Relaxed point defects in Ca2GeO4 (Pnma)

Each is one defect in a periodic cell, named by the atoms that it adds and removes. Nearby atoms may have rearranged, and its site needn't be the most stable one. Unless it was free, the lattice is the bulk crystal's, which may come from another functional.

One interstitial O atom (Ca32Ge16O65, charge -2), loosely relaxed in r2SCAN:
113
Lattice="0 -6.7777 -10.4763 0 6.7777 -10.4763 11.3877 -6.7777 0" pbc="T T T"
O 1.874 -0.285 -19.473
Ge 1.099 -1.697 -18.691
Ca 5.699 -3.433 -18.252
Ge 10.247 -5.081 -17.98
O 9.446 -6.478 -17.211
O 9.446 -3.683 -17.212
O 0.486 1.697 -17.218
O 6.766 -1.668 -17.102
O 3.857 -3.537 -16.962
O 1.082 -1.673 -16.932
O 3.83 0.299 -16.862
O 6.023 -5.08 -16.723
Ge 4.156 -5.082 -16.008
Ca 3.21 -1.664 -15.758
Ca 11.294 -6.808 -15.721
Ca 8.042 -5.08 -15.698
Ca 0.434 -3.547 -15.692
Ca 11.296 -3.352 -15.723
Ge 6.799 -1.664 -15.345
O 7.585 -7.097 -14.566
O 7.584 -3.063 -14.565
O 5.168 -1.648 -14.592
O 10.255 -5.079 -14.505
O 4.696 -5.082 -14.288
O 10.884 -8.537 -14.225
O 1.764 -0.138 -14.25
O 2.052 -2.879 -14.074
Ge 1.088 -1.567 -13.415
Ca 2.529 -5.081 -13.295
Ca 8.897 -8.491 -13.073
Ca 5.656 -6.778 -13.117
Ca 5.655 -3.383 -13.117
Ca 8.897 -1.669 -13.074
Ca 5.701 0.013 -13.084
Ca 2.489 1.698 -13.108
Ge 10.264 -5.08 -12.747
O 9.539 -10.462 -11.966
O 9.488 -6.495 -11.974
O 0.57 -5.08 -11.985
O 9.488 -3.665 -11.975
O 0.492 1.697 -11.951
O 6.754 -8.483 -11.874
O 6.753 -1.676 -11.873
O 1.007 -1.598 -11.651
O 1.009 4.992 -11.653
O 3.815 -6.508 -11.591
O 6.192 -5.08 -11.612
O 3.814 -3.654 -11.591
O 3.829 0.288 -11.62
O 6.232 1.698 -11.58
O 3.829 3.105 -11.62
Ge 4.564 -5.08 -10.84
Ge 4.595 1.697 -10.823
Ca 3.175 -8.485 -10.515
Ca 8.141 -5.08 -10.478
Ca 0.024 -3.381 -10.493
Ca 3.174 -1.677 -10.515
Ca 11.316 -6.752 -10.423
Ca 11.318 -3.409 -10.425
Ca 8.221 1.697 -10.442
Ge 6.777 -8.494 -10.112
Ge 6.776 -1.667 -10.111
O 5.152 -8.495 -9.35
O 10.333 -11.859 -9.266
O 7.584 -9.887 -9.342
O 7.545 -7.07 -9.35
O 10.152 -5.08 -9.304
O 7.545 -3.091 -9.349
O 5.151 -1.667 -9.349
O 7.583 -0.274 -9.342
O 4.626 -5.081 -9.074
O 4.624 1.696 -9.077
O 10.844 -8.497 -8.953
O 1.875 -3.101 -8.997
O 10.844 -1.668 -8.952
O 1.843 -0.28 -9.014
O 1.844 3.673 -9.014
Ge 1.099 -1.689 -8.216
Ca 5.696 -6.782 -7.862
Ca 2.495 -5.082 -7.878
Ca 5.697 -3.38 -7.862
Ca 8.861 -8.456 -7.804
Ca 8.861 -1.705 -7.804
Ca 5.701 0.049 -7.775
Ca 2.472 1.695 -7.834
Ge 10.124 -5.08 -7.533
O 0.398 1.7 -6.969
O 9.406 -6.494 -6.73
O 9.399 -3.668 -6.733
O 6.766 -1.715 -6.626
O 1.083 -1.711 -6.457
O 3.858 0.152 -6.487
O 3.83 -3.684 -6.387
O 6.243 -5.081 -6.342
Ge 4.612 -5.081 -5.595
Ca 3.21 -1.719 -5.283
Ca 8.264 -5.08 -5.17
Ca 0.431 0.162 -5.219
O 2.264 1.697 -5.126
Ge 6.8 -1.719 -4.869
O 7.563 -7.036 -4.068
O 7.563 -3.125 -4.067
O 5.169 -1.735 -4.117
O 10.428 -5.081 -4.034
O 4.626 -5.08 -3.835
O 1.765 -3.245 -3.773
O 10.885 -8.403 -3.75
O 2.052 -0.503 -3.601
Ge 1.09 -1.814 -2.94
Ca 5.701 -3.395 -2.607
Ge 10.334 -5.081 -2.279
O 9.539 -6.478 -1.488
Ca 0.025 -0.004 -0.017

One interstitial O atom (Ca32Ge16O65, charge -1, atomic moments summing to 0.8 μB), loosely relaxed in r2SCAN:
113
Lattice="0 -6.7777 -10.4763 0 6.7777 -10.4763 11.3877 -6.7777 0" pbc="T T T"
O 1.871 -0.287 -19.476
Ge 1.097 -1.698 -18.694
Ca 5.702 -3.412 -18.285
Ge 10.254 -5.08 -17.981
O 9.465 -6.481 -17.205
O 9.465 -3.679 -17.205
O 0.496 1.697 -17.221
O 6.756 -1.67 -17.102
O 3.866 -3.565 -16.903
O 1.068 -1.684 -16.934
O 3.822 0.298 -16.86
O 6.102 -5.08 -16.768
Ge 4.373 -5.081 -16.029
Ca 11.319 -6.791 -15.724
Ca 8.099 -5.08 -15.682
Ca 0.193 -3.473 -15.725
Ca 11.321 -3.37 -15.725
Ca 3.192 -1.652 -15.747
Ge 6.787 -1.671 -15.344
O 7.578 -7.091 -14.569
O 7.579 -3.069 -14.568
O 5.158 -1.666 -14.584
O 10.275 -5.079 -14.503
O 4.743 -5.08 -14.286
O 10.856 -8.517 -14.235
O 1.957 -2.979 -14.168
O 1.799 -0.202 -14.248
Ge 1.077 -1.624 -13.442
Ca 2.536 -5.081 -13.228
Ca 8.882 -8.486 -13.065
Ca 5.69 -6.78 -13.094
Ca 5.69 -3.38 -13.094
Ca 8.882 -1.674 -13.065
Ca 5.693 0.011 -13.08
Ca 2.49 1.696 -13.123
Ge 10.265 -5.08 -12.744
O 9.53 -10.456 -11.96
O 9.494 -6.494 -11.969
O 0.559 -5.08 -11.989
O 9.493 -3.666 -11.97
O 0.502 1.697 -11.966
O 6.762 -8.485 -11.866
O 6.762 -1.675 -11.866
O 1.023 -1.64 -11.681
O 1.023 5.032 -11.681
O 3.814 -6.503 -11.607
O 6.201 -5.08 -11.589
O 3.813 -3.659 -11.607
O 3.816 0.289 -11.617
O 6.221 1.697 -11.572
O 3.815 3.102 -11.617
Ge 4.565 -5.081 -10.839
Ge 4.583 1.696 -10.821
Ca 3.176 -8.481 -10.518
Ca 0.015 -6.779 -10.486
Ca 8.16 -5.08 -10.462
Ca 0.015 -3.384 -10.485
Ca 3.176 -1.681 -10.518
Ca 11.342 -6.762 -10.448
Ca 11.341 -3.401 -10.448
Ca 8.211 1.697 -10.437
Ge 6.786 -8.486 -10.106
Ge 6.786 -1.674 -10.106
O 5.154 -8.488 -9.356
O 5.154 -1.674 -9.355
O 10.327 -11.859 -9.265
O 7.575 -9.886 -9.327
O 7.553 -7.067 -9.335
O 10.192 -5.081 -9.292
O 7.553 -3.093 -9.335
O 7.574 -0.275 -9.328
O 4.613 -5.081 -9.075
O 4.618 1.696 -9.068
O 10.845 -8.483 -8.96
O 1.872 -3.097 -8.998
O 10.845 -1.681 -8.96
O 1.855 -0.277 -9.005
O 1.855 3.671 -9.005
Ge 1.097 -1.687 -8.218
Ca 5.683 -6.78 -7.863
Ca 2.494 -5.082 -7.886
Ca 5.683 -3.381 -7.862
Ca 8.864 -8.459 -7.8
Ca 8.864 -1.702 -7.8
Ca 5.703 0.029 -7.808
Ca 2.495 1.696 -7.834
Ge 10.169 -5.079 -7.528
O 0.436 1.698 -6.915
O 9.464 -6.494 -6.7
O 9.462 -3.666 -6.7
O 6.756 -1.712 -6.626
O 1.069 -1.699 -6.458
O 6.234 -5.08 -6.351
O 3.822 -3.682 -6.384
O 3.865 0.181 -6.426
Ge 4.604 -5.081 -5.595
Ca 3.192 -1.733 -5.27
Ca 8.227 -5.08 -5.171
Ca 0.191 0.089 -5.248
O 2.373 1.698 -5.127
Ge 6.786 -1.712 -4.868
O 7.553 -7.041 -4.074
O 7.552 -3.12 -4.073
O 5.157 -1.719 -4.107
O 10.379 -5.079 -4.025
O 10.857 -8.424 -3.758
O 4.623 -5.081 -3.836
O 1.8 -3.182 -3.77
O 1.956 -0.406 -3.693
Ge 1.078 -1.76 -2.965
Ca 5.692 -3.394 -2.603
Ge 10.316 -5.08 -2.267
O 9.53 -6.482 -1.483
